Relaxed crystal structures

CaFe4O6 (Cmcm), relaxed in r2SCAN:
{"group": "Cmcm", "cell": {"a": 3.099, "b": 9.676, "c": 15.295}, "sites": [["Ca", "4c", 0, 0.1388, 0.25], ["Fe", "8f", 0, 0.1134, 0.6334], ["Fe", "8f", 0, 0.3654, 0.5485], ["O", "4a", 0, 0, 0], ["O", "4c", 0, 0.8174, 0.25], ["O", "8f", 0, 0.2743, 0.0761], ["O", "8f", 0, 0.4685, 0.6543]]}

CaRuO3 (Pnma), relaxed in r2SCAN:
{"group": "Pnma", "cell": {"a": 5.548, "b": 7.655, "c": 5.337}, "sites": [["Ca", "4c", 0.0599, 0.25, 0.4836], ["Ru", "4a", 0, 0, 0], ["O", "4c", 0.4734, 0.25, 0.5963], ["O", "8d", 0.2023, 0.5481, 0.6975]]}

CaTiO3 (Pnma), relaxed in r2SCAN:
{"group": "Pnma", "cell": {"a": 5.451, "b": 7.624, "c": 5.362}, "sites": [["Ca", "4c", 0.042, 0.25, 0.4913], ["Ti", "4a", 0, 0, 0], ["O", "4c", 0.481, 0.25, 0.5768], ["O", "8d", 0.21, 0.5403, 0.7094]]}

Ca4Mn2O7 (Cmce), relaxed in r2SCAN:
{"group": "Cmce", "cell": {"a": 12.189, "b": 5.211, "c": 10.086}, "sites": [["Ca", "16g", 0.151, 0.2159, 0.1243], ["Mn", "8f", 0, 0.2283, 0.3764], ["O", "4a", 0, 0, 0], ["O", "8f", 0, 0.0825, 0.7047], ["O", "16g", 0.1602, 0.2267, 0.3814]]}

BiRu2O6 (P-31m), relaxed in r2SCAN:
{"group": "P-31m", "cell": {"a": 5.198, "c": 4.924}, "sites": [["Bi", "1a", 0, 0, 0], ["Ru", "2d", "1/3", "2/3", 0.5], ["O", "6k", 0.3643, 0, 0.2838]]}
